Relaxed structures: P63mc AlN(11-20) on Fm-3m Li2O(111)

2 cells of AlN(11-20) on 6 of Li2O(111), with [1-100] along [1-21]; the film is strained by +4.1% and −2.6% in the plane and −0.3% along its normal. The learned potential PET-MAD placed the film on the substrate, for up to three pairs of terminations. DFT then relaxed up to 6 Å on each side of the interface, with the rest of the substrate held and the rest of the film rigid, and the same atoms of each slab alone.

The interface (48 Al, 84 Li, 48 N and 42 O atoms), relaxed in r2SCAN+rVV10:
222
Lattice="0 5.5906 0 -9.6832 0 0 0 0 50.4" pbc="T T F"
Li -9.681 1.861 7.163
Li -6.454 1.861 7.163
Li -3.226 1.861 7.163
Li -8.067 4.657 7.163
Li -4.84 4.657 7.163
Li -1.612 4.657 7.163
O -8.067 2.794 7.79
O -4.839 2.794 7.79
O -1.611 2.794 7.79
O -9.681 5.589 7.79
O -6.453 5.589 7.79
O -3.225 5.589 7.79
Li -8.065 0.932 8.449
Li -4.837 0.932 8.449
Li -1.61 0.932 8.449
Li -9.679 3.727 8.449
Li -6.451 3.727 8.449
Li -3.223 3.727 8.449
Li -8.069 2.793 9.761
Li -4.841 2.793 9.761
Li -1.614 2.793 9.761
Li -6.455 5.588 9.761
Li -3.227 5.588 9.761
Li 0 5.588 9.761
O -8.065 0.931 10.418
O -4.837 0.931 10.418
O -1.609 0.931 10.418
O -9.678 3.726 10.418
O -6.451 3.726 10.418
O -3.223 3.726 10.418
Li -9.682 1.862 11.065
Li -6.454 1.862 11.065
Li -3.227 1.862 11.065
Li -8.068 4.657 11.065
Li -4.84 4.657 11.065
Li -1.613 4.657 11.065
Li -8.069 0.932 12.37
Li -4.842 0.932 12.37
Li -1.614 0.932 12.37
Li -6.455 3.727 12.37
Li -3.228 3.727 12.37
Li 0 3.727 12.37
O -6.455 1.864 13.029
O -3.228 1.864 13.029
O 0 1.864 13.029
O -8.069 4.659 13.029
O -4.842 4.659 13.029
O -1.614 4.659 13.029
Li -6.455 0 13.688
Li -3.228 0 13.688
Li 0 0 13.688
Li -8.069 2.795 13.688
Li -4.842 2.795 13.688
Li -1.614 2.795 13.688
Li -6.455 1.864 15.005
Li -3.228 1.864 15.005
Li 0 1.864 15.005
Li -8.069 4.659 15.005
Li -4.842 4.659 15.005
Li -1.614 4.659 15.005
O -6.455 0 15.664
O -3.228 0 15.664
O 0 0 15.664
O -8.069 2.795 15.664
O -4.842 2.795 15.664
O -1.614 2.795 15.664
Li -8.069 0.932 16.323
Li -4.842 0.932 16.323
Li -1.614 0.932 16.323
Li -6.455 3.727 16.323
Li -3.228 3.727 16.323
Li 0 3.727 16.323
Li -6.455 0 17.641
Li -3.228 0 17.641
Li 0 0 17.641
Li -8.069 2.795 17.641
Li -4.842 2.795 17.641
Li -1.614 2.795 17.641
O -8.069 0.932 18.3
O -4.842 0.932 18.3
O -1.614 0.932 18.3
O -6.455 3.727 18.3
O -3.228 3.727 18.3
O 0 3.727 18.3
Li -6.455 1.864 18.959
Li -3.228 1.864 18.959
Li 0 1.864 18.959
Li -8.069 4.659 18.959
Li -4.842 4.659 18.959
Li -1.614 4.659 18.959
Li -1.589 0.965 20.249
Li -9.641 3.735 20.237
Li -8.077 0.946 20.274
Li -4.86 0.923 20.293
Li -6.537 3.678 20.298
Li -3.203 3.716 20.281
O -6.472 1.852 20.862
O -0.024 1.851 20.894
O -4.768 4.673 20.919
O -1.601 4.669 20.913
O -3.139 1.884 21.04
O -8.145 4.646 20.968
Li -0.069 0.033 21.542
Li -4.878 2.807 21.542
Li -1.457 2.865 21.536
Li -6.471 5.532 21.53
Li -3.147 5.589 21.473
Li -8.229 2.7 21.75
Li -6.47 1.826 22.772
Li -3.204 2.338 22.984
Li -8.085 4.598 23.024
Li -4.816 4.651 22.994
O -6.452 5.544 23.324
O -4.908 2.741 23.393
O -7.923 2.715 23.675
Li -6.318 3.784 24.132
Li -9.626 1.839 24.22
Li -5.132 1.019 24.28
Li -7.585 0.754 24.436
Li -2.323 0.631 24.495
O -1.949 2.506 24.576
O -3.905 5.231 24.608
O -9.323 5.341 24.652
Li -3.898 3.262 24.908
Li -1.26 4.332 25.009
Li -8.551 3.587 25.159
Al -3.864 0.212 26.321
Al -1.543 2.04 26.34
N -9.382 2.166 26.325
N -7.085 0.227 26.361
Al -8.966 0.339 26.364
N -2.007 0.254 26.409
N -4.576 1.978 26.364
Al -6.338 1.822 26.686
Al -4.01 2.994 27.842
N -2.13 3.042 27.841
Al -6.449 4.847 27.818
N -4.546 4.827 27.811
Al -8.877 3.023 27.876
N -6.977 3.027 27.908
N -9.381 4.851 27.883
Al -1.579 4.873 27.896
Al -8.84 0.222 29.415
N -6.944 0.228 29.413
Al -4.024 0.204 29.392
N -2.136 0.23 29.437
N -9.39 2.053 29.424
N -4.543 2.053 29.42
Al -1.6 2.061 29.401
Al -6.429 2.067 29.475
Al -8.867 3.016 30.963
N -6.974 3.033 30.979
Al -4.003 3.012 30.959
N -2.116 3.026 30.955
N -4.543 4.844 30.954
N -9.382 4.853 30.96
Al -6.429 4.862 30.961
Al -1.593 4.865 30.963
Al -8.854 0.217 32.507
N -6.964 0.229 32.507
Al -4.013 0.217 32.507
N -2.122 0.229 32.507
N -9.384 2.055 32.507
Al -6.433 2.067 32.507
N -4.543 2.055 32.507
Al -1.591 2.067 32.507
Al -8.854 3.013 34.053
N -6.964 3.025 34.053
Al -4.013 3.013 34.053
N -2.122 3.025 34.053
N -9.384 4.85 34.053
Al -6.433 4.862 34.053
N -4.543 4.85 34.053
Al -1.591 4.862 34.053
Al -8.854 0.217 35.599
N -6.964 0.229 35.599
Al -4.013 0.217 35.599
N -2.122 0.229 35.599
N -9.384 2.055 35.599
Al -6.433 2.067 35.599
N -4.543 2.055 35.599
Al -1.591 2.067 35.599
Al -8.854 3.013 37.145
N -6.964 3.025 37.145
Al -4.013 3.013 37.145
N -2.122 3.025 37.145
N -9.384 4.85 37.146
Al -6.433 4.862 37.145
N -4.543 4.85 37.146
Al -1.591 4.862 37.145
Al -8.854 0.219 38.686
N -6.964 0.232 38.687
Al -4.013 0.219 38.686
N -2.123 0.232 38.687
N -9.386 2.053 38.687
Al -6.434 2.065 38.687
N -4.544 2.053 38.687
Al -1.593 2.065 38.687
Al -8.858 3.017 40.212
N -6.963 3.017 40.234
Al -4.016 3.017 40.212
N -2.122 3.017 40.234
N -9.383 4.86 40.235
Al -6.436 4.859 40.214
N -4.541 4.86 40.235
Al -1.595 4.859 40.214
Al -8.865 0.231 41.823
N -6.976 0.231 41.786
Al -4.023 0.231 41.823
N -2.134 0.231 41.786
N -9.396 2.056 41.786
Al -6.443 2.055 41.823
N -4.554 2.056 41.786
Al -1.601 2.055 41.823
Al -8.771 3.188 43.12
Al -3.93 3.188 43.12
Al -6.351 4.692 43.121
Al -1.509 4.692 43.121
N -7.007 3.028 43.291
N -2.165 3.028 43.291
N -9.428 4.851 43.292
N -4.587 4.851 43.292

The strained slab of P63mc AlN(11-20) alone (48 Al and 48 N atoms), relaxed in r2SCAN+rVV10:
96
Lattice="0 5.5906 0 -9.6832 0 0 0 0 30.24" pbc="T T F"
N -6.992 0.234 6.648
N -2.15 0.234 6.648
N -9.412 2.053 6.647
N -4.571 2.053 6.647
Al -8.76 0.385 6.816
Al -3.918 0.385 6.816
Al -6.339 1.901 6.816
Al -1.497 1.901 6.816
Al -8.851 3.025 8.118
Al -4.01 3.025 8.118
Al -6.431 4.851 8.118
Al -1.589 4.851 8.118
N -6.964 3.028 8.159
N -2.123 3.027 8.159
N -9.385 4.849 8.158
N -4.543 4.849 8.158
Al -8.845 0.222 9.725
N -6.952 0.223 9.71
Al -4.003 0.222 9.725
N -2.11 0.223 9.71
N -9.373 2.063 9.71
Al -6.424 2.064 9.725
N -4.531 2.063 9.71
Al -1.582 2.064 9.725
Al -8.845 3.014 11.253
N -6.955 3.028 11.258
Al -4.003 3.014 11.253
N -2.113 3.028 11.258
N -9.376 4.848 11.258
N -4.534 4.848 11.258
Al -6.424 4.862 11.253
Al -1.582 4.862 11.253
Al -8.844 0.218 12.801
N -6.954 0.23 12.801
Al -4.003 0.218 12.801
N -2.112 0.23 12.801
N -9.374 2.055 12.801
Al -6.423 2.067 12.801
N -4.533 2.055 12.801
Al -1.581 2.067 12.801
Al -8.844 3.013 14.347
N -6.954 3.025 14.347
Al -4.003 3.013 14.347
N -2.112 3.025 14.347
N -9.374 4.851 14.347
Al -6.423 4.862 14.347
N -4.533 4.851 14.347
Al -1.581 4.862 14.347
Al -8.844 0.218 15.893
N -6.954 0.23 15.893
Al -4.003 0.218 15.893
N -2.112 0.23 15.893
N -9.374 2.055 15.893
Al -6.423 2.067 15.893
N -4.533 2.055 15.893
Al -1.581 2.067 15.893
Al -8.844 3.013 17.439
N -6.954 3.025 17.439
Al -4.003 3.013 17.439
N -2.112 3.025 17.439
N -9.374 4.851 17.44
Al -6.423 4.862 17.439
N -4.533 4.851 17.44
Al -1.581 4.862 17.439
Al -8.844 0.22 18.98
N -6.955 0.232 18.981
Al -4.003 0.22 18.98
N -2.113 0.232 18.981
N -9.376 2.053 18.981
Al -6.424 2.066 18.981
N -4.534 2.053 18.981
Al -1.583 2.066 18.981
Al -8.848 3.018 20.507
N -6.953 3.017 20.528
Al -4.006 3.018 20.507
N -2.112 3.017 20.528
N -9.373 4.86 20.529
Al -6.426 4.859 20.508
N -4.531 4.86 20.529
Al -1.585 4.859 20.508
Al -8.855 0.232 22.117
N -6.966 0.231 22.08
Al -4.013 0.232 22.117
N -2.124 0.231 22.08
N -9.386 2.057 22.081
Al -6.433 2.056 22.117
N -4.544 2.057 22.081
Al -1.591 2.056 22.117
Al -8.761 3.188 23.414
Al -3.92 3.188 23.414
Al -6.341 4.692 23.415
Al -1.499 4.692 23.415
N -6.997 3.028 23.585
N -2.155 3.028 23.585
N -9.419 4.851 23.586
N -4.577 4.851 23.586
